Relaxed point defects in Nb8Co2Al9 (P-6m2)

Each is one defect in a periodic cell, named by the atoms that it adds and removes. Nearby atoms may have rearranged, and its site needn't be the most stable one. Unless it was free, the lattice is the bulk crystal's, which may come from another functional.

One Nb vacancy (Al54Co12Nb47, net moment 0.7 μB), relaxed in r2SCAN:
113
Lattice="0 -8.9027 0 -7.7099 4.4513 0 0 0 -25.716" pbc="T T T"
Al -2.566 -5.936 -25.689
Al -6.416 -3.704 -25.693
Al -3.864 -3.704 -25.693
Al -1.282 -3.713 -25.689
Al -5.14 -1.494 -25.693
Al -0.004 -1.485 -25.689
Al -6.424 0.746 -25.689
Al -3.856 0.746 -25.689
Al -1.288 0.739 -25.689
Nb -5.14 -5.902 -24.273
Nb -7.681 -1.5 -24.273
Nb -2.599 -1.5 -24.273
Co -7.684 -4.437 -23.726
Co -2.595 -4.437 -23.726
Co -5.14 -0.029 -23.726
Nb -5.14 -2.968 -23.182
Nb 0 -2.968 -23.23
Nb -2.57 1.484 -23.23
Al -0.016 -7.417 -21.759
Al -3.849 -5.208 -21.759
Al -1.286 -5.193 -21.805
Al -2.554 -2.965 -21.759
Al -6.435 -0.729 -21.759
Al -3.845 -0.729 -21.759
Al -1.284 -0.741 -21.805
Al -5.14 1.483 -21.805
Al -6.431 3.694 -21.759
Nb 0 -2.968 -20.511
Nb -2.57 1.484 -20.511
Nb -0.032 -5.916 -19.278
Nb -2.533 -4.473 -19.275
Nb -2.538 -1.465 -19.278
Nb -5.14 0.043 -19.275
Nb -0.037 -0.022 -19.275
Nb -5.14 2.93 -19.278
Nb -5.14 -2.968 -18.389
Nb 0 -2.968 -18.08
Nb -2.57 1.484 -18.08
Al -6.413 -5.173 -16.82
Al -3.867 -5.173 -16.82
Al -1.284 -5.194 -16.777
Al -7.687 -2.967 -16.82
Al -2.593 -2.967 -16.82
Al -6.414 -0.762 -16.82
Al -3.866 -0.762 -16.82
Al -1.286 -0.743 -16.777
Al -5.14 1.485 -16.777
Nb -5.14 -2.968 -15.401
Nb 0 -2.968 -15.337
Nb -2.57 1.484 -15.337
Co -7.698 -4.444 -14.843
Co -2.582 -4.444 -14.843
Co -5.14 -0.014 -14.843
Nb -5.14 -5.925 -14.291
Nb -7.701 -1.489 -14.291
Nb -2.579 -1.489 -14.291
Al -2.569 -5.936 -12.87
Al -6.421 -3.707 -12.874
Al -3.859 -3.707 -12.874
Al -1.284 -3.709 -12.87
Al -5.14 -1.488 -12.874
Al -0.001 -1.485 -12.87
Al -6.426 0.743 -12.87
Al -3.854 0.743 -12.87
Al -1.286 0.742 -12.87
Nb -5.14 -5.931 -11.462
Nb -7.706 -1.486 -11.462
Nb -2.574 -1.486 -11.462
Co -7.709 -4.451 -10.905
Co -2.571 -4.451 -10.905
Co -5.14 -0.001 -10.905
Nb -5.14 -2.968 -10.391
Nb 0 -2.968 -10.389
Nb -2.57 1.484 -10.389
Al 0 -7.419 -8.942
Al -3.855 -5.193 -8.942
Al -1.285 -5.193 -8.943
Al -2.57 -2.967 -8.942
Al -6.425 -0.742 -8.942
Al -3.855 -0.742 -8.942
Al -1.285 -0.742 -8.943
Al -5.14 1.484 -8.943
Al -6.425 3.709 -8.942
Nb -5.14 -2.968 -7.629
Nb 0 -2.968 -7.629
Nb -2.57 1.484 -7.629
Nb 0 -5.935 -6.425
Nb -2.569 -4.452 -6.424
Nb -2.57 -1.484 -6.425
Nb -5.14 0.001 -6.424
Nb -0.001 0 -6.424
Nb -5.14 2.967 -6.425
Nb -5.14 -2.968 -5.225
Nb 0 -2.968 -5.223
Nb -2.57 1.484 -5.223
Al 0 -7.418 -3.91
Al -3.855 -5.193 -3.91
Al -1.285 -5.193 -3.909
Al -2.57 -2.967 -3.91
Al -6.425 -0.742 -3.91
Al -3.855 -0.742 -3.91
Al -1.285 -0.742 -3.909
Al -5.14 1.484 -3.909
Al -6.424 3.709 -3.91
Nb -5.14 -2.968 -2.457
Nb 0 -2.968 -2.455
Nb -2.57 1.484 -2.455
Co -2.568 -4.452 -1.944
Co -5.14 0.002 -1.944
Co -0.002 -0.001 -1.944
Nb 0.001 -5.936 -1.391
Nb -2.571 -1.484 -1.391
Nb -5.14 2.968 -1.391

One Co vacancy (Al54Co11Nb48, net moment 1 μB), relaxed in r2SCAN:
113
Lattice="0 -8.9027 0 -7.7099 4.4513 0 0 0 -25.716" pbc="T T T"
Al -6.416 -3.704 -25.651
Al 0 -1.494 -25.651
Al -1.294 0.747 -25.651
Nb 0 -5.884 -24.305
Nb -2.614 -1.509 -24.305
Nb -5.096 2.942 -24.305
Co -2.57 -4.451 -23.754
Co -5.14 0 -23.754
Nb 0 -3.022 -23.241
Nb -5.093 -2.94 -23.241
Nb -2.617 1.511 -23.241
Al 0 -7.411 -21.861
Al -1.292 -0.746 -21.861
Al -6.418 3.706 -21.861
Al -3.858 -5.187 -21.799
Al -1.289 -5.2 -21.799
Al -2.562 -2.968 -21.799
Al -6.421 -0.748 -21.799
Al -3.852 -0.735 -21.799
Al -5.147 1.483 -21.799
Nb -5.155 -2.976 -20.505
Nb 0 -2.95 -20.505
Nb -2.555 1.475 -20.505
Nb 0 -5.928 -19.301
Nb -2.57 -4.451 -19.29
Nb -2.576 -1.487 -19.301
Nb -5.14 0 -19.29
Nb 0 0 -19.341
Nb -5.134 2.964 -19.301
Nb -5.142 -2.969 -18.098
Nb 0 -2.965 -18.098
Nb -2.568 1.482 -18.098
Al 0 -7.42 -16.792
Al -3.855 -5.193 -16.785
Al -1.285 -5.193 -16.785
Al -2.57 -2.967 -16.785
Al -6.425 -0.742 -16.785
Al -3.855 -0.742 -16.785
Al -1.284 -0.742 -16.792
Al -5.14 1.484 -16.785
Al -6.425 3.71 -16.792
Nb -5.14 -2.967 -15.338
Nb 0 -2.968 -15.338
Nb -2.57 1.484 -15.338
Co -2.57 -4.451 -14.826
Co -5.14 0 -14.826
Co 0 0 -14.83
Nb 0 -5.935 -14.27
Nb -2.57 -1.484 -14.27
Nb -5.14 2.968 -14.27
Al -2.57 -5.937 -12.859
Al -6.423 -3.709 -12.862
Al -3.857 -3.708 -12.859
Al -1.283 -3.709 -12.859
Al -5.14 -1.486 -12.859
Al 0 -1.486 -12.862
Al -6.427 0.743 -12.859
Al -3.853 0.743 -12.859
Al -1.287 0.743 -12.862
Nb 0 -5.936 -11.452
Nb -2.569 -1.483 -11.452
Nb -5.141 2.968 -11.452
Co -2.57 -4.451 -10.895
Co -5.14 0 -10.895
Co 0 0 -10.895
Nb -5.141 -2.968 -10.384
Nb 0 -2.966 -10.384
Nb -2.569 1.483 -10.384
Al 0 -7.419 -8.935
Al -3.855 -5.193 -8.938
Al -1.285 -5.193 -8.938
Al -2.57 -2.968 -8.938
Al -6.425 -0.742 -8.938
Al -3.855 -0.742 -8.938
Al -1.285 -0.742 -8.935
Al -5.14 1.484 -8.938
Al -6.425 3.709 -8.935
Nb -5.139 -2.967 -7.626
Nb 0 -2.968 -7.626
Nb -2.571 1.484 -7.626
Nb 0 -5.935 -6.423
Nb -2.57 -4.451 -6.425
Nb -2.57 -1.484 -6.423
Nb -5.14 0 -6.425
Nb 0 0 -6.418
Nb -5.14 2.968 -6.423
Nb -5.143 -2.969 -5.223
Nb 0 -2.964 -5.223
Nb -2.567 1.482 -5.223
Al 0 -7.422 -3.902
Al -3.856 -5.193 -3.913
Al -1.285 -5.194 -3.913
Al -2.569 -2.967 -3.913
Al -6.425 -0.743 -3.913
Al -3.854 -0.741 -3.913
Al -1.282 -0.74 -3.902
Al -5.141 1.485 -3.913
Al -6.428 3.711 -3.902
Nb -5.139 -2.967 -2.464
Nb 0 -2.969 -2.464
Nb -2.571 1.484 -2.464
Co -2.57 -4.451 -1.962
Co -5.14 0 -1.962
Co 0 0 -1.908
Nb 0 -5.952 -1.396
Nb -2.555 -1.475 -1.396
Nb -5.155 2.976 -1.396
Al -2.56 -5.936 -0.002
Al -3.861 -3.717 -0.002
Al -1.289 -3.7 -0.002
Al -5.15 -1.485 -0.002
Al -3.849 0.734 -0.002
Al -6.421 0.751 -0.002

One Al vacancy (Al53Co12Nb48, net moment 2 μB), relaxed in r2SCAN:
113
Lattice="0 -8.9027 0 -7.7099 4.4513 0 0 0 -25.716" pbc="T T T"
Nb -5.128 -5.928 -24.305
Nb -0.004 -5.933 -24.332
Nb -2.57 -1.497 -24.305
Co -0.005 -8.861 -23.757
Co -5.178 -0.016 -23.757
Co -2.449 -4.521 -23.711
Nb -2.594 1.445 -23.261
Nb -7.688 1.524 -23.261
Nb -5.138 -2.968 -23.249
Al -0.108 -7.327 -21.784
Al -3.758 -5.227 -21.763
Al -6.409 -5.143 -21.799
Al -2.492 -3.034 -21.763
Al -3.89 -0.78 -21.799
Al -6.559 -0.695 -21.784
Al -1.293 -0.734 -21.801
Al -5.15 1.487 -21.801
Nb -5.151 -2.961 -20.503
Nb -2.604 1.448 -20.489
Nb -7.696 1.531 -20.489
Nb -0.003 -8.899 -19.296
Nb -0.011 -5.929 -19.256
Nb -2.576 -1.478 -19.297
Nb -5.144 0.001 -19.296
Nb -5.148 2.969 -19.297
Nb -2.569 -4.452 -19.249
Nb -2.565 -7.405 -18.087
Nb -5.14 -2.967 -18.096
Nb -0.01 -2.978 -18.087
Al 0 -7.417 -16.776
Al -3.859 -5.191 -16.772
Al -1.286 -5.193 -16.767
Al -2.574 -2.965 -16.772
Al -6.427 -0.743 -16.776
Al -3.857 -0.739 -16.784
Al -1.288 -0.74 -16.784
Al -5.143 1.485 -16.784
Al -6.428 3.71 -16.784
Nb -5.143 -2.966 -15.331
Nb -0.002 -2.967 -15.328
Nb -2.572 1.485 -15.328
Co -2.572 -4.45 -14.815
Co -5.138 0.003 -14.821
Co -0.001 -0.003 -14.821
Nb 0 -5.935 -14.263
Nb -2.571 -1.482 -14.266
Nb -5.142 2.968 -14.266
Al -2.571 -5.937 -12.855
Al -6.423 -3.708 -12.856
Al -3.858 -3.708 -12.856
Al -1.284 -3.708 -12.855
Al -5.14 -1.486 -12.856
Al 0 -1.486 -12.854
Al -6.427 0.743 -12.857
Al -3.853 0.743 -12.854
Al -1.287 0.743 -12.857
Nb -7.709 -1.485 -11.45
Nb -2.57 -1.484 -11.451
Nb -5.14 2.967 -11.451
Co -2.57 -4.451 -10.895
Co -5.141 0 -10.895
Co -0.001 0.001 -10.895
Nb -5.139 -2.968 -10.384
Nb -7.709 1.484 -10.383
Nb -2.569 1.483 -10.383
Al -3.854 -5.194 -8.94
Al -1.283 -5.194 -8.94
Al -7.709 -2.968 -8.939
Al -2.569 -2.968 -8.94
Al -6.424 -0.743 -8.939
Al -3.854 -0.743 -8.94
Al -1.284 -0.742 -8.939
Al -5.139 1.483 -8.939
Al -6.424 3.709 -8.94
Nb -5.138 -2.969 -7.632
Nb -7.708 1.483 -7.631
Nb -2.569 1.483 -7.631
Nb -5.137 -5.936 -6.43
Nb -2.568 -4.453 -6.43
Nb -7.709 -1.484 -6.43
Nb -2.568 -1.486 -6.43
Nb -5.138 -0.002 -6.43
Nb -7.707 4.451 -6.43
Nb -5.138 -2.969 -5.232
Nb -7.707 1.482 -5.23
Nb -2.567 1.482 -5.23
Al -6.421 -5.194 -3.921
Al -3.852 -5.195 -3.92
Al -1.282 -5.195 -3.918
Al -7.707 -2.97 -3.92
Al -2.567 -2.97 -3.92
Al -6.421 -0.743 -3.92
Al -3.852 -0.745 -3.921
Al -1.282 -0.744 -3.921
Al -5.136 1.482 -3.921
Nb -5.136 -2.97 -2.476
Nb -7.702 1.485 -2.48
Nb -2.567 1.477 -2.48
Co -2.568 -4.452 -1.963
Co -5.134 -0.002 -1.967
Co -7.705 4.447 -1.967
Nb -5.132 -5.931 -1.407
Nb -7.706 -1.486 -1.408
Nb -2.569 -1.492 -1.407
Al -2.567 -5.948 -0.023
Al -6.419 -3.708 -0.012
Al -3.854 -3.71 -0.005
Al -1.273 -3.705 -0.023
Al -5.138 -1.489 -0.012
Al -3.854 0.736 -0.005
Al -1.289 0.732 -0.018
Al -6.418 0.75 -0.018
Al -7.704 2.969 -0.005
